Relaxed structures from a DFT study of these cases:
- an O vacancy with added NH near the interface of amorphous Al2O3 on amorphous InGaZn4O7
- an O vacancy near the interface of amorphous Al2O3 on amorphous InGaZn4O7

They can include metastable forms and reference structures, such as a clean host or a free molecule. Learned potentials proposed many of the starting structures, and made any amorphous part.

A periodic cell (Al52Ga11HIn11NO154Zn44, charge +2), relaxed in r2SCAN:
274
Lattice="11 0 0 0 11 0 0 0 25.5228" pbc="T T T"
O 2.196 0.324 0.027
Al 3.634 1.36 0.049
Zn 3.572 4.385 0.048
Zn 0.56 1.325 0.186
O 5.518 3.883 0.175
O 8.575 7.769 0.192
Zn 2.29 6.944 0.338
Al 10.695 4.579 0.356
Zn 10.537 7.906 0.421
Zn 5.103 8.649 0.39
Ga 6.658 0.513 0.508
O 7.015 9.742 0.597
In 7.572 5.834 0.666
O 3.219 8.832 0.791
Zn 8.628 2.323 1.409
O 3.003 5.596 1.446
O 6.026 7.214 1.458
O 3.961 1.884 1.71
O 10.429 1.559 1.831
O 6.889 1.371 2.122
O 7.762 3.997 2.061
O 0.872 7.604 2.094
In 7.756 8.466 2.133
O 10.855 4.472 2.153
In 5.712 3.195 2.266
Zn 4.475 6.508 2.379
Zn 1.36 5.708 2.568
O 8.71 6.617 2.599
Zn 2.366 8.879 2.607
Zn 10.691 10.896 2.771
Ga 3.05 0.948 3.028
O 9.542 9.357 3
O 1.667 10.669 3.038
Zn 0.333 2.773 3.165
O 4.872 4.866 3.336
Zn 10.477 7.65 3.501
In 8.945 4.81 3.633
O 3.8 7.897 3.623
O 6.965 9.595 3.691
Zn 6.328 0.609 3.834
O 2.156 2.408 3.821
O 4.402 10.971 3.809
O 5.502 2.479 4.38
O 1.947 5.462 4.448
Zn 5.26 8.949 4.415
In 3.419 3.843 4.648
Ga 8.673 9.998 4.646
O 10.191 3.356 4.718
O 10.297 0.161 4.803
Zn 5.737 5.749 4.838
O 0.948 8.378 4.84
O 9.948 6.319 5.059
Zn 2.623 7.29 5.074
Zn 1.086 10.337 5.072
O 7.56 4.997 5.27
O 7.692 0.443 5.381
O 6.358 7.378 5.586
Zn 4.292 0.543 5.667
In 0.373 4.821 5.743
Zn 9.43 1.573 5.908
Ga 8.137 6.831 5.914
O 8.908 8.65 5.901
O 4.653 4.628 6.093
O 2.44 0.214 6.165
In 6.451 3.227 6.158
O 5.034 9.751 6.185
O 1.829 3.568 6.644
In 10.791 7.96 6.571
O 3.298 7.702 6.843
Zn 6.621 10.786 6.885
O 5.393 1.443 7.027
Zn 1.516 1.645 6.953
O 8.198 2.466 7.159
Zn 5.347 8.145 7.235
O 0.577 6.159 7.426
Zn 2.832 9.591 7.382
O 10.704 1.48 7.56
O 0.837 9.4 7.569
O 8.688 6.777 7.742
Zn 4.668 5.093 7.965
O 6.25 4.021 8.213
Zn 2.341 6.781 8.222
O 6.665 9.54 8.375
Ga 1.976 3.803 8.501
O 5.576 6.73 8.522
Zn 4.237 1.174 8.559
Zn 9.724 2.852 8.556
Zn 0.065 10.835 8.559
Zn 7.006 2.335 8.785
O 2.552 2.079 8.859
Zn 7.29 5.572 8.865
Zn 10.227 5.703 8.902
O 3.845 10.28 8.927
O 3.111 5.088 9.117
In 8.278 8.433 9.05
O 0.389 3.976 9.394
O 8.794 4.431 9.394
O 9.467 10.073 9.544
O 5.704 1.372 9.907
O 2.404 7.641 9.891
Zn 5.622 10.178 10.043
O 8.584 1.989 10.085
O 10.425 7.106 10.238
O 1.121 10.951 10.224
O 7.489 7.032 10.382
Zn 5.473 7.253 10.383
Ga 8.494 0.267 10.683
In 2.801 9.569 10.668
In 2.151 1.667 10.941
Ga 1.073 7.182 11.041
Ga 8.431 3.634 11.144
Zn 3.444 5.07 11.198
Zn 10.726 9.794 11.164
Zn 0.361 4.348 11.341
O 4.722 8.803 11.258
O 7.133 10.26 11.257
Ga 5.405 2.429 11.38
O 6.613 3.851 11.367
O 3.698 3.149 11.467
Zn 8.939 6.902 11.668
O 3.455 0.269 11.79
O 9.589 4.923 11.887
O 4.899 6.126 11.923
O 1.655 5.692 12.046
O 1.136 8.767 11.976
O 9.694 0.155 12.085
O 0.675 2.597 12.13
O 9.292 8.555 12.636
Zn 6.351 5.235 12.806
Ga 10.204 1.674 12.875
O 8.577 2.587 12.912
Zn 4.677 7.812 13.004
Zn 7.672 9.58 12.991
O 5.649 1.549 13.085
Al 4.11 0.506 13.383
O 7.889 6.202 13.628
Zn 10.952 8.667 13.602
Zn 9.614 5.381 13.785
O 2.915 7.486 13.89
Zn 4.338 3.243 14.048
Al 1.898 6.016 13.982
Ga 7.143 2.426 14.108
O 0.134 6.742 14.133
O 6.307 8.354 14.088
O 3.191 1.686 14.215
Zn 1.544 2.672 14.201
O 2.723 4.419 14.21
N 6.136 4.05 14.334
O 4.187 9.976 14.336
O 0.059 1.36 14.421
O 7.193 10.677 14.587
O 10.521 3.955 14.68
O 1.203 9.702 14.719
H 9.956 3.179 14.824
Al 2.796 8.918 14.913
Al 7.535 7.359 14.977
Al 5.766 9.79 15.252
Al 0.333 0.045 15.513
O 7.935 1.934 15.766
O 9.093 7.881 15.763
O 1.417 5.723 15.923
O 9.695 10.466 15.928
Al 8.102 0.206 15.983
O 4.271 5.744 16.017
Al 10.959 6.904 15.951
Al 2.987 4.435 16.13
Al 5.907 4.864 16.063
O 4.607 3.281 16.159
O 6.757 6.466 16.246
O 1.619 3.199 16.251
Al 0.124 4.258 16.388
O 5.354 0.198 16.535
O 3.113 8.368 16.549
O 6.356 8.924 16.694
O 10.043 5.676 16.772
O 0.926 0.529 17.011
O 7.419 4.242 16.983
O 0.335 8.307 16.996
Al 9.71 9.04 16.97
Al 4.885 1.8 17.137
O 10.025 3.172 17.253
Al 1.642 1.972 17.532
Al 8.075 2.65 17.469
Al 3.573 6.511 17.491
Al 8.563 5.389 17.671
O 7.746 10.961 17.719
Al 6.427 7.493 17.825
Al 1.902 8.67 17.828
O 3.32 1.535 17.934
O 3.048 4.76 17.924
Al 6.088 10.263 17.982
O 6.23 2.381 18.187
O 5.056 6.544 18.473
O 7.766 6.639 18.629
O 2.413 7.208 18.622
O 9.491 9.425 18.679
O 2.241 10.051 18.829
O 8.912 1.885 18.926
O 1.156 2.946 18.924
Al 10.256 3.119 19.101
O 5.952 8.837 19.078
Al 8.966 0.142 19.219
O 9.122 4.56 19.199
O 5.122 0.175 19.317
Al 3.356 0.352 19.26
Al 2.534 4.186 19.512
Al 5.784 3.108 19.718
O 3.98 3.119 20.096
O 6.463 4.703 20.1
O 1.134 5.298 20.059
Al 5.205 5.934 20.129
O 0.738 8.419 20.126
Al 10.007 8.497 20.078
Al 8.162 5.643 20.235
O 10.693 0.257 20.262
Al 2.015 6.97 20.34
Al 1.196 10.152 20.422
O 9.364 6.982 20.509
O 7.788 10.85 20.548
O 3.566 5.587 20.638
Al 5.04 8.652 20.588
O 2.466 0.428 20.791
Al 6.131 0.359 20.87
O 10.559 3.032 20.933
O 3.309 8.344 20.981
O 5.945 2.085 21.149
O 5.868 7.175 21.211
Al 0.568 4.383 21.431
Al 10.764 1.435 21.669
O 9.527 9.194 21.653
O 5.309 10.001 21.66
Al 4.3 2.639 21.846
O 2.185 3.781 22.044
O 8.348 5.579 22.085
O 1.825 6.648 22.146
Al 9.037 7.318 22.227
Al 8.427 10.505 22.229
O 0.969 10.067 22.36
O 9.252 1.148 22.526
Al 3.285 5.343 22.521
Al 2.371 0.326 22.582
O 3.986 1.157 22.766
O 4.724 4.098 22.816
Al 2.97 8.085 22.756
O 1.085 1.616 22.942
O 6.854 0.332 22.992
O 10.782 4.826 22.971
O 7.636 7.957 23.032
Al 5.977 7.237 23.111
O 4.209 6.843 23.165
O 10.441 7.513 23.313
O 7.557 3.391 23.413
Al 8.96 4.588 23.366
Al 10.633 9.331 23.39
Al 5.083 10.579 23.392
O 3.266 9.862 23.5
Al 7.913 1.672 23.553
Al 0.818 6.363 23.669
Al 1.654 3.263 23.773
O 8.981 9.968 23.905
Al 6.044 4.228 24.011
O 2.286 5.099 24.1
O 5.757 8.887 24.109
O 6.521 5.896 24.244
O 1.94 7.879 24.235
Al 7.717 8.911 24.57
O 3.033 2.737 24.753
Al 2.136 9.58 25.028
O 5.063 0.428 25.09
O 0.404 3.16 25.111
O 9.082 4.739 25.148
O 0.311 9.565 25.105
O 8.035 1.482 25.28
O 0.359 6.145 25.444

A periodic cell (Al52Ga11HIn11NO154Zn44), relaxed in r2SCAN:
274
Lattice="11 0 0 0 11 0 0 0 25.5228" pbc="T T T"
Al 3.618 1.36 0.045
Zn 3.55 4.391 0.052
Zn 0.546 1.326 0.213
O 5.5 3.88 0.178
O 8.557 7.761 0.182
Al 10.679 4.574 0.354
Zn 2.239 6.976 0.389
Zn 5.08 8.643 0.394
Ga 6.642 0.508 0.514
Zn 10.511 7.904 0.45
O 7.001 9.739 0.59
In 7.558 5.82 0.679
O 3.2 8.848 0.798
Zn 8.614 2.31 1.434
O 2.982 5.599 1.442
O 6.003 7.203 1.44
O 3.939 1.879 1.704
O 10.415 1.551 1.84
O 6.868 1.37 2.123
O 7.746 3.983 2.071
O 10.843 4.464 2.143
O 0.863 7.597 2.086
In 7.739 8.452 2.13
In 5.685 3.191 2.282
Zn 4.455 6.511 2.387
Zn 1.343 5.694 2.583
O 8.687 6.595 2.568
Zn 2.348 8.895 2.639
Zn 10.712 10.889 2.811
Ga 3.036 0.945 3.044
O 9.53 9.356 2.966
O 1.661 10.676 3.024
Zn 0.329 2.77 3.17
O 4.859 4.871 3.332
Zn 10.473 7.669 3.525
In 8.936 4.809 3.642
O 3.78 7.898 3.618
O 6.941 9.572 3.667
Zn 6.314 0.604 3.836
O 2.154 2.427 3.803
O 4.404 10.967 3.782
O 5.465 2.494 4.389
O 1.938 5.451 4.443
Zn 5.235 8.959 4.432
Ga 8.643 10.002 4.619
O 10.193 3.356 4.708
In 3.416 3.836 4.679
O 10.275 0.152 4.8
Zn 5.728 5.75 4.84
O 0.915 8.355 4.83
O 9.944 6.292 5.039
Zn 2.596 7.282 5.071
Zn 1.008 10.3 5.244
O 7.553 5.001 5.271
O 7.659 0.433 5.351
Zn 4.31 0.573 5.645
O 6.356 7.383 5.564
In 0.37 4.815 5.752
O 8.917 8.63 5.822
Zn 9.433 1.577 5.904
Ga 8.126 6.841 5.916
O 2.463 0.262 6.126
O 4.65 4.652 6.1
In 6.454 3.23 6.179
O 4.995 9.761 6.195
O 1.853 3.587 6.637
In 10.758 7.937 6.6
O 3.277 7.695 6.817
Zn 6.611 10.796 6.885
O 5.398 1.459 7.018
Zn 1.547 1.657 6.976
O 8.21 2.466 7.142
Zn 5.371 8.141 7.231
Zn 2.918 9.608 7.327
O 0.58 6.155 7.428
O 0.828 9.51 7.378
O 10.732 1.497 7.553
O 8.741 6.843 7.729
Zn 4.693 5.117 7.981
O 6.259 4.027 8.206
Zn 2.366 6.777 8.211
O 6.705 9.575 8.365
Zn 9.729 2.857 8.53
Ga 2.002 3.817 8.505
O 5.602 6.751 8.534
Zn 4.263 1.18 8.563
Zn 0.1 10.845 8.556
O 2.573 2.089 8.842
Zn 7.02 2.355 8.8
Zn 7.304 5.576 8.888
Zn 10.246 5.713 8.936
O 3.852 10.293 8.913
O 3.127 5.106 9.122
In 8.273 8.464 9.105
O 0.42 3.982 9.397
O 8.823 4.435 9.367
O 9.521 10.08 9.522
O 2.374 7.686 9.846
O 5.727 1.35 9.906
Zn 5.654 10.194 10.042
O 8.607 1.993 10.065
O 1.148 10.947 10.21
O 10.451 7.118 10.257
O 7.521 7.024 10.397
Zn 5.505 7.264 10.394
Ga 8.543 0.273 10.669
In 2.832 9.581 10.664
In 2.174 1.666 10.932
Ga 1.104 7.195 11.05
Ga 8.46 3.638 11.133
Zn 3.484 5.058 11.219
Zn 10.738 9.78 11.187
O 7.225 10.182 11.203
O 6.642 3.852 11.29
Zn 0.408 4.359 11.343
O 4.742 8.819 11.26
Ga 5.447 2.425 11.385
O 3.728 3.138 11.425
Zn 8.954 6.933 11.717
O 3.456 0.274 11.802
O 9.632 4.914 11.866
O 4.925 6.128 11.915
O 1.198 8.778 11.986
O 9.756 0.218 12.05
O 0.73 2.616 12.142
O 1.691 5.708 12.053
O 9.379 8.642 12.576
Zn 6.405 5.232 12.8
Ga 10.239 1.718 12.878
O 8.609 2.611 12.909
O 5.747 1.459 13.011
Zn 4.688 7.793 12.995
Zn 7.711 9.574 12.984
Al 4.176 0.531 13.367
O 7.988 6.298 13.573
Zn 10.998 8.678 13.598
Zn 9.617 5.351 13.771
O 2.931 7.485 13.91
Zn 4.368 3.33 14.042
Al 1.904 6.022 14.017
Ga 7.133 2.484 14.082
O 0.145 6.756 14.136
O 6.308 8.333 14.091
O 3.281 1.719 14.215
Zn 1.61 2.659 14.205
O 2.702 4.425 14.244
N 6.149 4.057 14.297
O 4.203 9.987 14.327
O 0.105 1.368 14.417
O 7.217 10.62 14.602
O 10.524 3.95 14.688
O 1.224 9.713 14.737
H 9.951 3.184 14.844
Al 2.817 8.933 14.905
Al 7.55 7.333 14.957
Al 5.769 9.767 15.24
Al 0.348 0.058 15.516
O 7.942 1.926 15.757
O 9.081 7.903 15.777
Al 10.93 6.908 15.947
O 9.711 10.486 15.935
Al 8.108 0.206 15.971
Al 5.887 4.804 16.014
O 1.387 5.734 15.953
O 4.266 5.749 16.037
Al 3.03 4.388 16.178
O 6.794 6.425 16.246
O 1.623 3.197 16.275
O 4.571 3.293 16.269
Al 0.135 4.275 16.385
O 5.353 0.195 16.541
O 3.113 8.39 16.549
O 6.288 8.894 16.7
O 10.002 5.676 16.755
O 0.924 0.526 17.028
O 7.388 4.205 16.997
O 0.323 8.308 17.001
Al 9.71 9.057 16.968
Al 4.867 1.802 17.142
O 10.046 3.172 17.254
Al 1.633 1.973 17.55
Al 8.062 2.63 17.459
Al 3.544 6.5 17.502
Al 8.511 5.39 17.636
O 7.745 10.92 17.709
Al 6.406 7.47 17.813
Al 1.896 8.678 17.806
O 3.304 1.512 17.96
O 3.007 4.787 17.957
Al 6.071 10.243 17.967
O 6.238 2.323 18.215
O 5.028 6.56 18.491
O 7.737 6.625 18.639
O 2.397 7.234 18.631
O 9.5 9.424 18.688
O 2.204 10.039 18.846
O 8.917 1.867 18.909
O 1.15 2.935 18.957
Al 10.245 3.123 19.088
O 5.978 8.83 19.093
Al 8.954 0.131 19.21
O 9.101 4.555 19.181
O 5.095 0.135 19.324
Al 3.333 0.327 19.265
Al 2.515 4.187 19.524
Al 5.773 3.095 19.712
O 3.971 3.117 20.107
O 6.443 4.691 20.104
O 1.112 5.307 20.071
Al 5.188 5.925 20.13
Al 9.997 8.489 20.084
Al 8.148 5.635 20.218
O 0.721 8.41 20.177
O 10.683 0.253 20.279
Al 2 6.975 20.343
Al 1.178 10.143 20.439
O 9.348 6.976 20.507
O 3.551 5.583 20.649
Al 5.043 8.643 20.586
O 7.78 10.858 20.55
Al 6.114 0.343 20.846
O 2.458 0.407 20.806
O 10.525 3.036 20.934
O 3.311 8.34 20.991
O 5.933 2.066 21.147
O 5.855 7.16 21.22
Al 0.543 4.382 21.431
Al 10.747 1.44 21.668
O 9.503 9.189 21.654
O 5.316 9.99 21.667
Al 4.298 2.627 21.845
O 2.161 3.782 22.04
O 8.334 5.57 22.077
O 1.819 6.649 22.153
Al 9.021 7.31 22.223
Al 8.414 10.506 22.232
O 0.951 10.067 22.383
O 9.24 1.148 22.536
Al 3.267 5.336 22.521
Al 2.356 0.321 22.595
O 3.975 1.151 22.771
O 4.709 4.086 22.819
Al 2.967 8.074 22.764
O 1.072 1.62 22.933
O 6.848 0.323 23.013
O 10.762 4.824 22.974
O 7.623 7.948 23.035
Al 5.965 7.224 23.114
O 4.2 6.827 23.176
O 10.431 7.506 23.305
O 7.539 3.382 23.414
Al 8.94 4.586 23.366
Al 10.618 9.32 23.401
Al 5.076 10.572 23.393
O 3.26 9.851 23.499
Al 7.902 1.666 23.567
Al 0.811 6.362 23.676
Al 1.639 3.261 23.771
O 8.969 9.961 23.907
Al 6.026 4.22 24.017
O 2.264 5.09 24.097
O 5.742 8.875 24.111
O 6.517 5.883 24.24
O 1.934 7.871 24.244
Al 7.7 8.905 24.57
O 3.022 2.741 24.749
Al 2.12 9.576 25.026
O 5.048 0.424 25.09
O 0.39 3.155 25.109
O 9.064 4.729 25.146
O 0.296 9.548 25.114
O 8.023 1.48 25.291
O 0.334 6.143 25.44
O 2.175 0.33 25.505

A periodic cell (Al52Ga11HIn11NO154Zn44, charge -1, net moment 1 μB), relaxed in r2SCAN:
274
Lattice="11 0 0 0 11 0 0 0 25.5228" pbc="T T T"
Al 3.614 1.356 0.043
Zn 3.551 4.397 0.049
Zn 0.546 1.33 0.204
O 5.505 3.89 0.179
O 8.553 7.751 0.175
Al 10.673 4.579 0.352
Zn 2.235 6.972 0.386
Zn 5.076 8.635 0.382
Ga 6.643 0.502 0.514
Zn 10.506 7.904 0.458
O 7 9.732 0.582
In 7.553 5.814 0.675
O 3.197 8.845 0.795
Zn 8.614 2.303 1.44
O 2.978 5.6 1.446
O 5.995 7.198 1.433
O 3.939 1.874 1.703
O 10.419 1.552 1.836
O 6.865 1.365 2.123
O 7.75 3.978 2.074
O 10.841 4.468 2.142
O 0.858 7.598 2.099
In 7.738 8.448 2.12
In 5.686 3.191 2.281
Zn 4.45 6.514 2.391
Zn 1.339 5.698 2.59
O 8.672 6.59 2.563
Zn 2.35 8.896 2.638
Zn 10.729 10.886 2.803
O 9.533 9.362 2.939
O 1.669 10.678 3.006
Ga 3.037 0.947 3.051
Zn 0.328 2.771 3.168
O 4.857 4.873 3.33
In 8.938 4.813 3.646
Zn 10.472 7.685 3.55
O 3.78 7.902 3.623
O 6.938 9.581 3.645
Zn 6.302 0.615 3.845
O 2.155 2.432 3.803
O 4.398 10.975 3.803
O 5.481 2.505 4.381
O 1.941 5.455 4.447
Zn 5.252 8.947 4.438
Ga 8.638 10.015 4.589
O 10.195 3.352 4.707
In 3.415 3.838 4.686
O 10.274 0.158 4.785
Zn 5.729 5.746 4.843
O 0.903 8.353 4.858
O 9.951 6.278 5.032
Zn 2.589 7.294 5.08
O 7.662 0.437 5.341
O 7.556 5.009 5.278
Zn 0.974 10.291 5.289
O 6.349 7.384 5.557
Zn 4.302 0.537 5.679
In 0.373 4.813 5.758
O 8.926 8.62 5.75
Zn 9.442 1.578 5.903
Ga 8.12 6.857 5.916
O 2.451 0.245 6.142
O 4.652 4.65 6.101
In 6.46 3.228 6.177
O 5.05 9.762 6.192
O 1.851 3.588 6.649
In 10.725 7.924 6.634
O 3.277 7.719 6.82
Zn 6.642 10.802 6.9
O 5.401 1.459 7.02
Zn 1.563 1.656 7.006
O 8.213 2.455 7.136
Zn 5.383 8.165 7.248
O 0.588 6.15 7.433
O 0.782 9.524 7.381
Zn 2.865 9.599 7.37
O 10.737 1.496 7.558
O 8.78 6.911 7.72
Zn 4.708 5.111 7.987
O 6.278 4.033 8.197
Zn 2.373 6.778 8.21
O 6.75 9.582 8.384
Zn 9.746 2.861 8.53
Ga 1.998 3.828 8.525
O 5.63 6.751 8.515
Zn 4.265 1.182 8.575
Zn 0.096 10.854 8.6
O 2.573 2.095 8.838
Zn 7.019 2.349 8.792
Zn 7.326 5.603 8.873
O 3.853 10.296 8.897
Zn 10.286 5.712 8.977
O 3.136 5.124 9.106
In 8.321 8.493 9.193
O 8.833 4.449 9.319
O 0.433 4.001 9.44
O 9.551 10.117 9.595
O 2.335 7.735 9.816
O 5.736 1.349 9.909
O 8.604 2.01 10.054
Zn 5.689 10.213 10.053
O 1.161 10.958 10.232
O 10.445 7.127 10.28
O 7.554 7.018 10.416
Zn 5.545 7.263 10.38
Ga 8.572 0.314 10.73
In 2.85 9.594 10.671
In 2.169 1.681 10.948
Ga 8.447 3.656 11.08
Ga 1.103 7.24 11.063
Zn 3.475 5.078 11.225
O 4.774 8.829 11.215
O 7.263 10.187 11.224
O 6.63 3.865 11.262
Zn 10.771 9.877 11.331
Ga 5.438 2.437 11.383
O 3.726 3.156 11.376
Zn 0.416 4.404 11.443
O 3.502 0.295 11.766
Zn 8.994 6.917 11.793
O 9.598 4.906 11.862
O 4.934 6.143 11.885
O 1.73 5.759 12.042
O 1.232 8.806 12.021
O 9.751 0.319 12.131
O 0.711 2.616 12.107
O 9.44 8.664 12.606
Zn 6.368 5.228 12.789
O 8.566 2.667 12.915
O 5.737 1.481 13.017
Ga 10.224 1.835 13.007
Zn 4.759 7.831 12.962
Zn 7.771 9.584 13.008
Al 4.16 0.564 13.358
O 7.993 6.29 13.512
Zn 0.038 8.62 13.687
Zn 9.282 4.869 13.81
O 3.056 7.558 13.882
O 3.21 1.756 14.136
Ga 7.115 2.467 14.111
Zn 1.564 2.786 14.135
Zn 4.363 3.324 14.095
Al 2.022 6.109 14.06
O 6.343 8.332 14.081
N 6.158 4.062 14.299
O 2.748 4.477 14.252
O 0.337 6.809 14.277
O 4.239 10.035 14.31
O 0.159 1.347 14.444
O 10.813 3.98 14.405
O 7.244 10.611 14.608
O 1.27 9.728 14.778
Al 7.583 7.314 14.934
Al 2.868 8.975 14.91
H 8.423 4.385 15.124
Al 5.786 9.771 15.23
Al 0.381 0.058 15.544
O 7.822 1.883 15.784
O 8.998 7.908 15.826
Al 8.136 0.182 15.981
Al 5.918 4.8 16.022
O 9.743 10.47 15.969
Al 10.835 3.902 16.141
O 4.372 5.715 16.058
O 1.878 6.031 16.064
Al 0.25 6.755 16.055
O 4.526 3.245 16.219
Al 3.008 4.434 16.18
O 6.864 6.391 16.233
O 1.536 3.279 16.297
O 5.334 0.186 16.544
O 3.175 8.491 16.568
O 10.165 5.52 16.697
O 6.259 8.887 16.696
O 7.382 4.184 17.047
O 0.346 8.254 17.047
Al 9.737 8.997 16.956
O 0.937 0.561 17.054
Al 4.841 1.79 17.128
O 9.875 2.966 17.223
Al 3.482 6.499 17.417
Al 1.635 2.021 17.548
Al 7.988 2.564 17.498
Al 8.565 5.404 17.556
O 7.732 10.946 17.722
Al 6.413 7.458 17.785
Al 1.932 8.702 17.804
O 3.291 1.537 17.977
O 3.08 4.745 17.982
Al 6.059 10.23 17.956
O 6.187 2.317 18.221
O 5.003 6.601 18.462
O 7.769 6.613 18.594
O 2.409 7.248 18.629
O 9.508 9.43 18.677
O 2.189 10.052 18.866
O 8.829 1.88 19.03
O 1.098 2.943 18.956
Al 10.204 3.095 19.09
O 9.157 4.58 19.126
O 6.025 8.834 19.102
Al 8.935 0.125 19.219
O 5.072 0.116 19.322
Al 3.314 0.343 19.271
Al 2.509 4.194 19.52
Al 5.743 3.099 19.717
O 3.947 3.102 20.133
O 6.439 4.694 20.072
O 1.122 5.316 20.078
Al 5.179 5.937 20.082
Al 10.002 8.5 20.076
Al 8.166 5.632 20.163
O 0.724 8.413 20.204
O 10.678 0.255 20.29
Al 2.012 6.983 20.336
Al 1.173 10.148 20.448
O 9.342 6.988 20.486
Al 5.054 8.642 20.57
O 7.768 10.83 20.565
O 3.561 5.58 20.653
Al 6.103 0.333 20.823
O 2.452 0.416 20.823
O 10.506 3.042 20.949
O 3.322 8.342 20.992
O 5.921 2.054 21.146
O 5.852 7.152 21.206
Al 0.539 4.383 21.424
Al 10.737 1.445 21.673
O 9.508 9.188 21.657
O 5.316 9.989 21.667
Al 4.291 2.615 21.856
O 2.153 3.784 22.048
O 8.347 5.556 22.043
O 1.829 6.652 22.154
Al 9.022 7.303 22.203
Al 8.406 10.497 22.238
O 0.949 10.071 22.399
O 9.234 1.139 22.544
Al 3.269 5.335 22.513
Al 2.348 0.322 22.609
O 3.968 1.148 22.794
O 4.705 4.075 22.828
Al 2.975 8.07 22.76
O 1.062 1.625 22.943
O 6.845 0.316 23.038
O 10.766 4.826 22.975
O 7.625 7.939 23.021
Al 5.968 7.215 23.092
O 4.205 6.821 23.179
O 10.428 7.498 23.296
O 7.539 3.378 23.412
Al 8.939 4.587 23.351
Al 10.612 9.312 23.396
Al 5.077 10.568 23.392
O 3.264 9.843 23.501
Al 7.899 1.662 23.571
Al 0.812 6.362 23.67
Al 1.633 3.269 23.773
O 8.965 9.95 23.91
Al 6.027 4.217 24.013
O 2.267 5.094 24.101
O 5.747 8.865 24.105
O 6.527 5.878 24.224
O 1.935 7.868 24.242
Al 7.694 8.893 24.562
O 3.013 2.744 24.76
Al 2.116 9.569 25.02
O 5.043 0.414 25.099
O 0.386 3.161 25.112
O 9.062 4.731 25.136
O 0.292 9.537 25.115
O 8.023 1.482 25.296
O 0.333 6.147 25.44
O 2.17 0.327 25.488
